Relaxed structures: P63/mmc La(0001) on C2/c Lu2SiO5(11-1)

12 cells of La(0001) on 2 of Lu2SiO5(11-1), with [11-20] along [1-10]; the film is strained by +4.0% and −4.5% in the plane and +0.2% along its normal. The learned potential PET-MAD placed the film on the substrate, for up to three pairs of terminations. DFT then relaxed up to 6 Å on each side of the interface, with the rest of the substrate held and the rest of the film rigid, and the same atoms of each slab alone.

The strained slab of P63/mmc La(0001) alone (La48), relaxed in r2SCAN+rVV10:
48
Lattice="7.7949 0 0 -0.3362 18.6255 0 0 0 22.4" pbc="T T F"
La 1.808 2.807 6.901
La 5.749 2.804 6.913
La 3.676 5.904 6.899
La 7.59 5.895 6.921
La 1.735 9.01 6.913
La 5.576 9.019 6.902
La 3.578 12.106 6.918
La 7.469 12.123 6.904
La 1.571 15.229 6.905
La 5.522 15.214 6.903
La 3.473 18.331 6.905
La 7.348 18.313 6.913
La 1.8 0.529 9.707
La 5.729 0.534 9.723
La 3.778 3.614 9.692
La 7.693 3.655 9.727
La 1.724 6.743 9.72
La 5.623 6.734 9.706
La 3.672 9.837 9.727
La 7.55 9.852 9.684
La 1.616 12.944 9.712
La 5.487 12.953 9.721
La 7.453 16.047 9.714
La 3.55 16.065 9.691
La 3.856 1.194 12.85
La 7.753 1.194 12.85
La 1.851 4.299 12.85
La 5.749 4.299 12.85
La 3.744 7.403 12.85
La 7.641 7.403 12.85
La 1.739 10.507 12.85
La 5.637 10.507 12.85
La 3.632 13.611 12.85
La 7.529 13.611 12.85
La 1.627 16.716 12.85
La 5.525 16.716 12.85
La 1.901 0.213 15.628
La 5.798 0.213 15.628
La 3.793 3.317 15.628
La 7.691 3.317 15.628
La 1.788 6.422 15.628
La 5.686 6.422 15.628
La 3.681 9.526 15.628
La 7.579 9.526 15.628
La 1.676 12.63 15.628
La 5.574 12.63 15.628
La 3.569 15.734 15.628
La 7.467 15.734 15.628
